Relaxed structures from a DFT study of these cases:
- MoCl5 adsorbed on a full inhibitor layer of aniline (bound by aniline → C6H6N* + H*; 1.7 per nm²) on bare amorphous HfO2
- the reaction [C6H7N]* + MoCl5 → [C6H7N]·MoCl5 at a full inhibitor layer of aniline (bound by aniline → C6H6N* + H*; 1.7 per nm²) on bare amorphous HfO2
- MoCl5 adsorbed on a full inhibitor layer of aniline (bound by aniline → C6H6N* + H*; 1.7 per nm²), less one molecule per cell, on bare amorphous HfO2
- the reaction MoCl5 → MoCl4* + Cl* at a full inhibitor layer of aniline (bound by aniline → C6H6N* + H*; 1.7 per nm²), less one molecule per cell, on bare amorphous HfO2
- the reaction [C6H5N]H* + MoCl5 → [C6H5N]MoCl4* + HCl at a full inhibitor layer of aniline (bound by aniline → C6H6N* + H*; 1.7 per nm²), less one molecule per cell, on bare amorphous HfO2

They can include metastable forms and reference structures, such as a clean host or a free molecule. Learned potentials proposed many of the starting structures, and made any amorphous part.

A slab (C12H20Hf28N2O59), relaxed in r2SCAN+rVV10 with the first 49 atoms held:
121
Lattice="11.0452 0 0 -0.3012 10.8186 0 0 0 27.5" pbc="T T F"
H 3.936 6.808 6
O 4.147 7.473 6.655
H 0.503 1.544 7.021
H 2.618 3.776 7.005
O 1.034 0.885 7.479
O 1.971 3.436 7.627
H 6.892 8.544 7.691
O 1.544 9.102 7.869
O 9.528 8.735 8.066
Hf 3.057 7.979 8.209
H 4.377 10.627 8.22
O 2.018 6.307 8.3
O 4.565 9.685 8.312
O 6.901 8.257 8.61
Hf -0.088 9.996 8.559
O 10.165 4.413 8.75
Hf 2.333 1.742 8.914
O 4.261 1.958 8.916
Hf 1.026 4.792 8.981
H 6.879 6.044 8.958
O 9.872 0.572 9.287
O 6.962 5.309 9.578
O 7.571 2.533 9.751
Hf 8.725 8.243 9.782
O 1.72 0.124 9.932
Hf 5.617 9.168 10.042
O 1.548 3.061 10.13
Hf 8.717 4.309 10.109
O 3.958 7.954 10.117
Hf 5.618 2.347 10.356
O 9.403 6.454 10.389
O 10.53 9.066 10.431
O 5.564 0.263 10.567
Hf 8.797 1.012 10.78
O 7.66 9.826 10.836
O 0.983 5.385 10.872
O 5.046 4.194 10.951
O 6.887 7.56 10.973
O 9.74 2.813 11.215
Hf 6.206 5.764 11.69
O 1.466 8.172 11.661
Hf 0.733 10.249 11.7
Hf -0.152 6.857 11.828
Hf 0.517 3.438 11.92
O 7.726 4.499 11.956
O 4.279 2.079 12.061
O 6.846 1.814 12.203
Hf 3.387 7.977 12.179
O 5.192 9.052 12.168
O 9.942 0.182 12.28
O 4.168 6.129 12.333
O 0.983 1.491 12.361
O 2.809 10.197 12.549
Hf 5.138 0.292 12.649
O 10.309 5.044 12.605
Hf 7.38 8.719 12.749
Hf 3.993 3.95 12.764
O 9.394 8.088 12.825
O 2.039 4.102 13.159
O 6.761 6.888 13.418
Hf 7.481 3.118 13.607
O 6.68 10.451 13.581
O 5.766 4.41 13.656
O 0.465 9.911 13.712
O 0.439 6.876 13.924
Hf 10.75 1.043 14.009
O -0.06 3.13 14.213
O 3.069 8.133 14.24
O 8.763 1.663 14.382
O 4.456 0.201 14.545
O 3.807 2.859 14.636
Hf 10.384 5.162 14.592
O 8.381 4.722 14.692
Hf 10.264 8.537 14.775
Hf 2.275 10.091 14.756
O 7.917 8.665 14.945
O 1.549 1.203 15.058
Hf 1.905 3.248 15.094
O 6.335 2.458 15.165
Hf 7.569 6.539 15.205
Hf 7.676 10.785 15.262
O 3.479 5.276 15.354
O 9.69 10.434 15.403
Hf 2.111 6.806 15.482
O 9.564 6.785 15.683
Hf 5.124 4.218 15.757
O 0.959 5.03 15.764
O 1.022 8.634 15.822
Hf 5.036 1.196 16.213
O 6.256 5.769 16.384
O 6.646 0.164 16.684
O 3.069 10.74 16.704
O 4.669 2.906 17.185
N 1.745 2.958 17.445
H 3.848 6.717 17.395
N 2.928 7.152 17.383
H 2.734 10.358 17.527
H 0.444 0.639 17.567
H 2.314 2.161 17.721
C 10.859 1.496 17.779
C 0.359 2.776 17.784
H 2.139 3.785 17.885
C 9.501 1.33 18.029
C 10.593 3.882 18.044
H 9.084 0.329 18.065
H -0.017 4.873 18.063
C 8.678 2.428 18.251
C 9.233 3.704 18.262
H 0.738 8.352 18.31
H 7.618 2.289 18.421
C 2.874 8.126 18.362
H 8.604 4.567 18.45
H 5.001 8.162 18.688
C 1.656 8.71 18.756
C 4.05 8.598 18.979
C 1.63 9.748 19.681
C 4.014 9.632 19.901
H 0.676 10.181 19.962
H 4.941 9.982 20.341
C 2.805 10.23 20.253
H 3.079 0.219 20.974

A slab (C12Cl5H20Hf28MoN2O59, net moment 1 μB), relaxed in r2SCAN+rVV10 with the first 49 atoms held:
127
Lattice="11.0452 0 0 -0.3012 10.8186 0 0 0 27.5" pbc="T T F"
H 3.936 6.808 6
O 4.147 7.473 6.655
H 0.503 1.544 7.021
H 2.618 3.776 7.005
O 1.034 0.885 7.479
O 1.971 3.436 7.627
H 6.892 8.544 7.691
O 1.544 9.102 7.869
O 9.528 8.735 8.066
Hf 3.057 7.979 8.209
H 4.377 10.627 8.22
O 2.018 6.307 8.3
O 4.565 9.685 8.312
O 6.901 8.257 8.61
Hf -0.088 9.996 8.559
O 10.165 4.413 8.75
Hf 2.333 1.742 8.914
O 4.261 1.958 8.916
Hf 1.026 4.792 8.981
H 6.879 6.044 8.958
O 9.872 0.572 9.287
O 6.962 5.309 9.578
O 7.571 2.533 9.751
Hf 8.725 8.243 9.782
O 1.72 0.124 9.932
Hf 5.617 9.168 10.042
O 1.548 3.061 10.13
Hf 8.717 4.309 10.109
O 3.958 7.954 10.117
Hf 5.618 2.347 10.356
O 9.403 6.454 10.389
O 10.53 9.066 10.431
O 5.564 0.263 10.567
Hf 8.797 1.012 10.78
O 7.66 9.826 10.836
O 0.983 5.385 10.872
O 5.046 4.194 10.951
O 6.887 7.56 10.973
O 9.74 2.813 11.215
Hf 6.206 5.764 11.69
O 1.466 8.172 11.661
Hf 0.733 10.249 11.7
Hf -0.152 6.857 11.828
Hf 0.517 3.438 11.92
O 7.726 4.499 11.956
O 4.279 2.079 12.061
O 6.846 1.814 12.203
Hf 3.387 7.977 12.179
O 5.192 9.052 12.168
O 9.89 0.185 12.319
O 4.166 6.142 12.311
O 0.953 1.477 12.372
O 2.798 10.199 12.537
Hf 5.115 0.29 12.641
O 10.328 5.039 12.628
Hf 7.39 8.734 12.725
Hf 3.998 3.983 12.754
O 9.416 8.073 12.821
O 2.033 4.055 13.164
O 6.771 6.908 13.38
O 6.666 10.443 13.564
Hf 7.38 3.15 13.678
O 5.764 4.453 13.664
O 0.445 9.906 13.712
O 0.479 6.832 13.929
Hf 10.711 1.052 14.027
O 3.064 8.135 14.23
O -0.055 3.103 14.257
O 8.675 1.676 14.434
O 3.9 2.874 14.505
O 4.44 0.186 14.557
Hf 10.414 5.103 14.617
O 8.405 4.696 14.668
Hf 10.25 8.54 14.777
Hf 2.251 10.068 14.758
O 7.959 8.651 14.912
O 1.554 1.188 15.072
Hf 2.03 3.189 15.076
O 3.472 5.354 15.123
Hf 7.598 6.533 15.136
Hf 7.662 10.745 15.247
Hf 2.073 6.803 15.39
O 9.703 10.442 15.431
O 6.22 2.679 15.491
O 9.6 6.762 15.664
O 1.029 4.976 15.806
O 1.008 8.6 15.818
Hf 4.981 4.333 15.878
Hf 4.899 1.185 16.236
O 6.173 5.917 16.223
O 6.534 0.107 16.507
O 3.021 10.563 16.657
O 3.461 2.872 16.842
H 1.24 2.007 17.124
H 1.187 3.749 17.203
H 4.109 7.116 17.196
N 3.1 7.259 17.273
H 2.553 10.541 17.506
N 1.011 2.848 17.659
C 10.671 2.848 18.012
H 10.553 4.992 17.977
H 10.519 0.709 18.1
C 10.006 4.07 18.122
H 0.643 7.642 18.145
C 9.99 1.648 18.203
Cl 4.843 4.674 18.422
C 8.662 4.087 18.467
C 2.782 7.759 18.468
C 8.646 1.683 18.556
H 8.14 5.032 18.572
H 8.106 0.76 18.73
Cl 4.974 1.247 18.736
C 7.985 2.899 18.703
C 1.416 7.925 18.848
Mo 3.024 2.915 18.935
H 6.949 2.918 19.006
H 4.834 7.996 19.108
C 3.798 8.128 19.399
Cl 1.905 0.889 19.527
Cl 1.764 4.785 19.629
C 1.102 8.426 20.086
H 0.065 8.546 20.375
C 3.464 8.641 20.624
C 2.115 8.794 20.98
Cl 3.897 2.991 21.092
H 4.239 8.937 21.319
H 1.858 9.207 21.946

A slab (C6H13Hf28NO59), relaxed in r2SCAN+rVV10 with the first 49 atoms held:
107
Lattice="11.0452 0 0 -0.3012 10.8186 0 0 0 27.5" pbc="T T F"
H 3.936 6.808 6
O 4.147 7.473 6.655
H 0.503 1.544 7.021
H 2.618 3.776 7.005
O 1.034 0.885 7.479
O 1.971 3.436 7.627
H 6.892 8.544 7.691
O 1.544 9.102 7.869
O 9.528 8.735 8.066
Hf 3.057 7.979 8.209
H 4.377 10.627 8.22
O 2.018 6.307 8.3
O 4.565 9.685 8.312
O 6.901 8.257 8.61
Hf -0.088 9.996 8.559
O 10.165 4.413 8.75
Hf 2.333 1.742 8.914
O 4.261 1.958 8.916
Hf 1.026 4.792 8.981
H 6.879 6.044 8.958
O 9.872 0.572 9.287
O 6.962 5.309 9.578
O 7.571 2.533 9.751
Hf 8.725 8.243 9.782
O 1.72 0.124 9.932
Hf 5.617 9.168 10.042
O 1.548 3.061 10.13
Hf 8.717 4.309 10.109
O 3.958 7.954 10.117
Hf 5.618 2.347 10.356
O 9.403 6.454 10.389
O 10.53 9.066 10.431
O 5.564 0.263 10.567
Hf 8.797 1.012 10.78
O 7.66 9.826 10.836
O 0.983 5.385 10.872
O 5.046 4.194 10.951
O 6.887 7.56 10.973
O 9.74 2.813 11.215
Hf 6.206 5.764 11.69
O 1.466 8.172 11.661
Hf 0.733 10.249 11.7
Hf -0.152 6.857 11.828
Hf 0.517 3.438 11.92
O 7.726 4.499 11.956
O 4.279 2.079 12.061
O 6.846 1.814 12.203
Hf 3.387 7.977 12.179
O 5.192 9.052 12.168
O 9.951 0.191 12.283
O 4.169 6.132 12.324
O 0.996 1.496 12.372
Hf 5.138 0.292 12.649
O 10.312 5.051 12.611
O 2.812 10.194 12.551
Hf 4.008 3.957 12.749
Hf 7.387 8.719 12.747
O 9.41 8.095 12.832
O 2.038 4.106 13.148
O 6.77 6.889 13.415
Hf 7.476 3.12 13.614
O 5.77 4.423 13.634
O 6.683 10.449 13.573
O 0.473 9.931 13.729
O 0.452 6.856 13.944
Hf 10.76 1.052 14.025
O -0.06 3.139 14.18
O 3.057 8.128 14.245
O 8.762 1.667 14.399
O 4.466 0.201 14.546
O 3.821 2.855 14.575
Hf 10.387 5.166 14.605
O 8.387 4.722 14.698
Hf 10.268 8.548 14.792
Hf 2.287 10.081 14.769
O 7.92 8.665 14.944
Hf 1.93 3.296 15.017
O 1.543 1.26 15.109
O 6.32 2.497 15.181
Hf 7.564 6.541 15.207
O 3.424 5.237 15.273
Hf 7.674 10.773 15.261
O 9.692 10.448 15.427
Hf 2.105 6.801 15.506
Hf 5.096 4.215 15.742
O 9.564 6.79 15.677
O 0.936 4.949 15.836
O 1.019 8.627 15.828
Hf 5.013 1.196 16.225
O 6.218 5.779 16.353
O 6.663 0.209 16.676
O 3.098 10.686 16.68
O 4.551 2.913 17.127
H 3.907 6.693 17.344
N 3.007 7.169 17.337
H 2.658 10.456 17.512
C 3.007 8.132 18.333
H 0.879 8.438 18.328
H 5.134 8.055 18.633
C 1.821 8.759 18.752
C 4.211 8.542 18.933
C 1.86 9.809 19.663
C 4.24 9.582 19.847
H 0.933 10.289 19.956
C 3.067 10.241 20.209
H 5.188 9.891 20.273
H 3.392 0.246 20.911

A molecule (C6Cl5H7MoN, net moment 1 μB), relaxed in r2SCAN+rVV10:
20
C6Cl5H7MoN
N 0.815 -0.612 -0.917
C -0.426 -0.039 -0.482
C -0.65 1.321 -0.657
C -1.834 1.879 -0.196
C -2.784 1.086 0.436
C -2.547 -0.273 0.607
C -1.367 -0.841 0.15
H 0.696 -1.587 -1.175
H 0.103 1.937 -1.135
H -2.012 2.938 -0.331
H -3.707 1.525 0.795
H -3.283 -0.896 1.1
H -1.167 -1.897 0.294
H 1.183 -0.118 -1.724
Mo 2.717 -0.726 0.467
Cl 3.085 1.379 -0.441
Cl 3.45 -1.715 -1.498
Cl 1.382 0.306 2.013
Cl 1.711 -2.718 1.108
Cl 4.634 -0.947 1.587

A slab (C6Cl5H13Hf28MoNO59, net moment 1 μB), relaxed in r2SCAN+rVV10 with the first 49 atoms held:
113
Lattice="11.0452 0 0 -0.3012 10.8186 0 0 0 27.5" pbc="T T F"
H 3.936 6.808 6
O 4.147 7.473 6.655
H 0.503 1.544 7.021
H 2.618 3.776 7.005
O 1.034 0.885 7.479
O 1.971 3.436 7.627
H 6.892 8.544 7.691
O 1.544 9.102 7.869
O 9.528 8.735 8.066
Hf 3.057 7.979 8.209
H 4.377 10.627 8.22
O 2.018 6.307 8.3
O 4.565 9.685 8.312
O 6.901 8.257 8.61
Hf -0.088 9.996 8.559
O 10.165 4.413 8.75
Hf 2.333 1.742 8.914
O 4.261 1.958 8.916
Hf 1.026 4.792 8.981
H 6.879 6.044 8.958
O 9.872 0.572 9.287
O 6.962 5.309 9.578
O 7.571 2.533 9.751
Hf 8.725 8.243 9.782
O 1.72 0.124 9.932
Hf 5.617 9.168 10.042
O 1.548 3.061 10.13
Hf 8.717 4.309 10.109
O 3.958 7.954 10.117
Hf 5.618 2.347 10.356
O 9.403 6.454 10.389
O 10.53 9.066 10.431
O 5.564 0.263 10.567
Hf 8.797 1.012 10.78
O 7.66 9.826 10.836
O 0.983 5.385 10.872
O 5.046 4.194 10.951
O 6.887 7.56 10.973
O 9.74 2.813 11.215
Hf 6.206 5.764 11.69
O 1.466 8.172 11.661
Hf 0.733 10.249 11.7
Hf -0.152 6.857 11.828
Hf 0.517 3.438 11.92
O 7.726 4.499 11.956
O 4.279 2.079 12.061
O 6.846 1.814 12.203
Hf 3.387 7.977 12.179
O 5.192 9.052 12.168
O 9.932 0.179 12.293
O 4.179 6.136 12.331
O 0.984 1.488 12.36
O 10.276 5.04 12.598
O 2.812 10.199 12.565
Hf 5.148 0.295 12.66
Hf 3.953 3.957 12.737
O 9.437 8.106 12.778
Hf 7.403 8.711 12.751
O 2.001 4.126 13.145
O 6.848 6.87 13.46
Hf 7.447 3.134 13.619
O 5.728 4.398 13.648
O 6.677 10.44 13.597
O 0.469 9.903 13.716
O 0.454 6.855 13.91
Hf 10.747 1.041 14.005
O -0.088 3.116 14.213
O 2.981 8.094 14.201
O 8.749 1.681 14.405
O 4.454 0.193 14.567
O 3.736 2.847 14.574
Hf 10.282 5.145 14.572
O 8.273 4.735 14.806
Hf 10.257 8.563 14.751
Hf 2.273 10.088 14.764
O 8.059 8.716 14.862
O 1.548 1.18 15.059
O 6.259 2.416 15.134
Hf 1.861 3.243 15.104
O 3.401 5.236 15.292
Hf 7.708 10.782 15.268
Hf 7.515 6.662 15.36
Hf 2.011 6.766 15.387
O 9.729 10.482 15.44
O 9.542 6.798 15.573
Hf 5.025 4.106 15.702
O 0.865 5.046 15.734
Cl 5.369 8.261 15.918
O 1.036 8.581 15.851
Hf 5.067 1.1 16.268
O 6.107 5.637 16.51
O 6.771 0.271 16.743
H 10.285 2.798 16.689
O 3.128 10.58 16.718
O 4.6 2.818 17.154
N 1.766 3.094 17.378
H 2.721 10.283 17.537
C 10.441 3.268 17.656
H 2.676 3.144 17.845
Cl 2.937 6.807 17.823
H 8.363 3.626 17.996
Mo 5.461 6.972 17.967
Cl 7.842 7.395 17.966
C 0.73 3.394 18.158
C 9.37 3.713 18.389
Cl 5.101 8.867 19.2
C 0.907 3.92 19.473
Cl 5.507 5.31 19.538
C 9.577 4.291 19.652
H 1.916 4.014 19.859
C 10.869 4.377 20.187
H 8.729 4.667 20.21
H -0.028 4.82 21.163

A slab (C6Cl5H13Hf28MoNO59, net moment 1 μB), relaxed in r2SCAN+rVV10 with the first 49 atoms held:
113
Lattice="11.0452 0 0 -0.3012 10.8186 0 0 0 27.5" pbc="T T F"
H 3.936 6.808 6
O 4.147 7.473 6.655
H 0.503 1.544 7.021
H 2.618 3.776 7.005
O 1.034 0.885 7.479
O 1.971 3.436 7.627
H 6.892 8.544 7.691
O 1.544 9.102 7.869
O 9.528 8.735 8.066
Hf 3.057 7.979 8.209
H 4.377 10.627 8.22
O 2.018 6.307 8.3
O 4.565 9.685 8.312
O 6.901 8.257 8.61
Hf -0.088 9.996 8.559
O 10.165 4.413 8.75
Hf 2.333 1.742 8.914
O 4.261 1.958 8.916
Hf 1.026 4.792 8.981
H 6.879 6.044 8.958
O 9.872 0.572 9.287
O 6.962 5.309 9.578
O 7.571 2.533 9.751
Hf 8.725 8.243 9.782
O 1.72 0.124 9.932
Hf 5.617 9.168 10.042
O 1.548 3.061 10.13
Hf 8.717 4.309 10.109
O 3.958 7.954 10.117
Hf 5.618 2.347 10.356
O 9.403 6.454 10.389
O 10.53 9.066 10.431
O 5.564 0.263 10.567
Hf 8.797 1.012 10.78
O 7.66 9.826 10.836
O 0.983 5.385 10.872
O 5.046 4.194 10.951
O 6.887 7.56 10.973
O 9.74 2.813 11.215
Hf 6.206 5.764 11.69
O 1.466 8.172 11.661
Hf 0.733 10.249 11.7
Hf -0.152 6.857 11.828
Hf 0.517 3.438 11.92
O 7.726 4.499 11.956
O 4.279 2.079 12.061
O 6.846 1.814 12.203
Hf 3.387 7.977 12.179
O 5.192 9.052 12.168
O 9.936 0.181 12.293
O 4.182 6.136 12.335
O 0.987 1.49 12.356
O 10.274 5.041 12.595
O 2.814 10.195 12.568
Hf 5.149 0.295 12.66
Hf 3.955 3.954 12.737
Hf 7.404 8.712 12.749
O 9.439 8.106 12.774
O 2.004 4.14 13.14
O 6.849 6.872 13.456
Hf 7.446 3.133 13.62
O 6.678 10.443 13.594
O 5.725 4.401 13.655
O 0.472 9.903 13.714
O 0.45 6.847 13.916
Hf 10.758 1.046 14.007
O -0.083 3.123 14.21
O 2.97 8.081 14.205
O 8.755 1.685 14.401
O 4.451 0.199 14.567
O 3.739 2.856 14.573
Hf 10.272 5.148 14.572
Hf 10.254 8.564 14.747
O 8.267 4.736 14.81
Hf 2.271 10.094 14.765
O 8.062 8.721 14.853
O 1.56 1.186 15.045
O 6.259 2.405 15.128
Hf 1.863 3.278 15.104
O 3.362 5.203 15.339
Hf 7.718 10.785 15.259
Hf 7.506 6.668 15.359
Hf 1.995 6.768 15.398
O 9.734 10.482 15.434
O 9.533 6.802 15.569
Hf 5.024 4.096 15.709
O 0.831 5.035 15.772
Cl 5.371 8.289 15.886
O 1.027 8.584 15.852
Hf 5.085 1.082 16.272
O 6.076 5.661 16.496
H 10.35 2.7 16.646
O 3.132 10.579 16.726
O 6.8 0.278 16.753
O 4.634 2.796 17.165
N 1.841 2.889 17.344
H 2.802 10.186 17.54
C 10.575 2.344 17.646
H 2.767 2.908 17.786
Cl 2.922 6.884 17.811
Mo 5.442 7.009 17.948
Cl 7.825 7.423 17.945
H 8.561 1.761 18.06
C 0.871 2.429 18.129
C 9.577 1.825 18.434
Cl 5.101 8.934 19.158
C 1.137 1.984 19.459
Cl 5.458 5.377 19.534
C 9.87 1.366 19.725
H 2.151 2.06 19.835
C 0.129 1.456 20.23
H 9.082 0.941 20.332
H 0.343 1.104 21.231

A slab (C6Cl5H13Hf28MoNO59, net moment 1 μB), relaxed in r2SCAN+rVV10 with the first 49 atoms held:
113
Lattice="11.0452 0 0 -0.3012 10.8186 0 0 0 27.5" pbc="T T F"
H 3.936 6.808 6
O 4.147 7.473 6.655
H 0.503 1.544 7.021
H 2.618 3.776 7.005
O 1.034 0.885 7.479
O 1.971 3.436 7.627
H 6.892 8.544 7.691
O 1.544 9.102 7.869
O 9.528 8.735 8.066
Hf 3.057 7.979 8.209
H 4.377 10.627 8.22
O 2.018 6.307 8.3
O 4.565 9.685 8.312
O 6.901 8.257 8.61
Hf -0.088 9.996 8.559
O 10.165 4.413 8.75
Hf 2.333 1.742 8.914
O 4.261 1.958 8.916
Hf 1.026 4.792 8.981
H 6.879 6.044 8.958
O 9.872 0.572 9.287
O 6.962 5.309 9.578
O 7.571 2.533 9.751
Hf 8.725 8.243 9.782
O 1.72 0.124 9.932
Hf 5.617 9.168 10.042
O 1.548 3.061 10.13
Hf 8.717 4.309 10.109
O 3.958 7.954 10.117
Hf 5.618 2.347 10.356
O 9.403 6.454 10.389
O 10.53 9.066 10.431
O 5.564 0.263 10.567
Hf 8.797 1.012 10.78
O 7.66 9.826 10.836
O 0.983 5.385 10.872
O 5.046 4.194 10.951
O 6.887 7.56 10.973
O 9.74 2.813 11.215
Hf 6.206 5.764 11.69
O 1.466 8.172 11.661
Hf 0.733 10.249 11.7
Hf -0.152 6.857 11.828
Hf 0.517 3.438 11.92
O 7.726 4.499 11.956
O 4.279 2.079 12.061
O 6.846 1.814 12.203
Hf 3.387 7.977 12.179
O 5.192 9.052 12.168
O 9.938 0.183 12.293
O 4.177 6.13 12.334
O 0.984 1.493 12.358
O 10.283 5.041 12.607
O 2.806 10.191 12.559
Hf 5.145 0.296 12.653
Hf 3.956 3.951 12.736
Hf 7.387 8.717 12.749
O 9.425 8.088 12.781
O 2.008 4.142 13.145
O 6.775 6.894 13.488
Hf 7.454 3.125 13.619
O 6.672 10.457 13.581
O 5.728 4.397 13.662
O 0.467 9.898 13.713
O 0.458 6.86 13.918
Hf 10.767 1.049 14.011
O -0.067 3.132 14.234
O 3.033 8.08 14.214
O 8.771 1.691 14.397
O 4.45 0.162 14.553
O 3.749 2.845 14.567
Hf 10.303 5.16 14.588
Hf 10.249 8.558 14.747
O 8.284 4.739 14.812
O 8.004 8.718 14.822
Hf 2.264 10.097 14.767
O 1.568 1.183 15.041
O 6.278 2.376 15.114
Hf 1.878 3.29 15.128
Hf 7.711 10.788 15.247
Hf 7.524 6.636 15.348
O 3.337 5.152 15.401
Hf 2.046 6.793 15.416
O 9.722 10.467 15.427
O 9.532 6.809 15.599
Hf 5.023 4.075 15.712
O 0.851 5.072 15.791
O 1.027 8.583 15.842
Hf 5.07 1.055 16.251
O 6.026 5.727 16.46
H 10.357 2.675 16.574
O 6.746 0.175 16.714
O 3.11 10.603 16.719
O 4.656 2.761 17.137
N 1.817 2.948 17.362
Cl 3.516 7.531 17.373
Cl 7.346 7.979 17.538
H 2.796 10.166 17.516
C 10.512 2.583 17.643
H 2.717 3.01 17.847
H 8.443 2.262 18.063
C 0.787 2.712 18.172
Mo 5.63 6.349 18.389
C 9.444 2.347 18.471
Cl 4.073 4.854 19.202
Cl 7.36 5.067 19.203
C 0.963 2.585 19.583
C 9.641 2.23 19.855
H 1.962 2.694 19.99
Cl 5.358 7.918 20.024
C 10.926 2.35 20.398
H 8.792 2.056 20.503
H 0.022 2.263 21.468

A slab (C6Cl5H13Hf28MoNO59, net moment 1 μB), relaxed in r2SCAN+rVV10 with the first 49 atoms held:
113
Lattice="11.0452 0 0 -0.3012 10.8186 0 0 0 27.5" pbc="T T F"
H 3.936 6.808 6
O 4.147 7.473 6.655
H 0.503 1.544 7.021
H 2.618 3.776 7.005
O 1.034 0.885 7.479
O 1.971 3.436 7.627
H 6.892 8.544 7.691
O 1.544 9.102 7.869
O 9.528 8.735 8.066
Hf 3.057 7.979 8.209
H 4.377 10.627 8.22
O 2.018 6.307 8.3
O 4.565 9.685 8.312
O 6.901 8.257 8.61
Hf -0.088 9.996 8.559
O 10.165 4.413 8.75
Hf 2.333 1.742 8.914
O 4.261 1.958 8.916
Hf 1.026 4.792 8.981
H 6.879 6.044 8.958
O 9.872 0.572 9.287
O 6.962 5.309 9.578
O 7.571 2.533 9.751
Hf 8.725 8.243 9.782
O 1.72 0.124 9.932
Hf 5.617 9.168 10.042
O 1.548 3.061 10.13
Hf 8.717 4.309 10.109
O 3.958 7.954 10.117
Hf 5.618 2.347 10.356
O 9.403 6.454 10.389
O 10.53 9.066 10.431
O 5.564 0.263 10.567
Hf 8.797 1.012 10.78
O 7.66 9.826 10.836
O 0.983 5.385 10.872
O 5.046 4.194 10.951
O 6.887 7.56 10.973
O 9.74 2.813 11.215
Hf 6.206 5.764 11.69
O 1.466 8.172 11.661
Hf 0.733 10.249 11.7
Hf -0.152 6.857 11.828
Hf 0.517 3.438 11.92
O 7.726 4.499 11.956
O 4.279 2.079 12.061
O 6.846 1.814 12.203
Hf 3.387 7.977 12.179
O 5.192 9.052 12.168
O 9.932 0.178 12.293
O 4.179 6.136 12.331
O 0.983 1.488 12.359
O 10.276 5.041 12.598
O 2.812 10.198 12.565
Hf 5.148 0.295 12.659
Hf 3.954 3.958 12.738
O 9.438 8.106 12.779
Hf 7.403 8.711 12.752
O 2.001 4.125 13.146
O 6.848 6.871 13.46
Hf 7.446 3.134 13.62
O 5.728 4.399 13.647
O 6.677 10.44 13.597
O 0.469 9.903 13.716
O 0.454 6.854 13.911
Hf 10.746 1.04 14.005
O 10.957 3.116 14.209
O 2.981 8.094 14.201
O 8.749 1.68 14.405
O 4.453 0.194 14.566
O 3.737 2.848 14.573
Hf 10.283 5.145 14.572
O 8.273 4.736 14.806
Hf 10.257 8.563 14.751
Hf 2.274 10.086 14.763
O 8.059 8.716 14.862
O 1.547 1.182 15.058
O 6.259 2.418 15.135
Hf 1.861 3.242 15.103
O 3.401 5.237 15.29
Hf 7.708 10.781 15.268
Hf 7.515 6.661 15.36
Hf 2.011 6.766 15.387
O 9.73 10.482 15.44
O 9.542 6.798 15.573
Hf 5.024 4.106 15.703
O 0.865 5.045 15.735
Cl 5.369 8.26 15.918
O 1.037 8.581 15.851
Hf 5.065 1.1 16.268
O 6.109 5.636 16.509
H 10.288 2.777 16.637
O 6.77 0.272 16.742
O 3.128 10.578 16.718
O 4.596 2.818 17.153
N 1.751 3.087 17.378
H 2.726 10.274 17.537
C 10.419 3.218 17.62
Cl 2.935 6.805 17.822
H 2.652 3.146 17.861
H 8.329 3.519 17.935
Mo 5.461 6.972 17.967
Cl 7.841 7.394 17.966
C 0.696 3.352 18.148
C 9.327 3.616 18.35
Cl 5.101 8.867 19.2
C 0.841 3.844 19.479
Cl 5.506 5.31 19.537
C 9.5 4.155 19.634
H 1.841 3.944 19.887
C 10.782 4.25 20.191
H 8.636 4.491 20.191
H 10.904 4.661 21.186
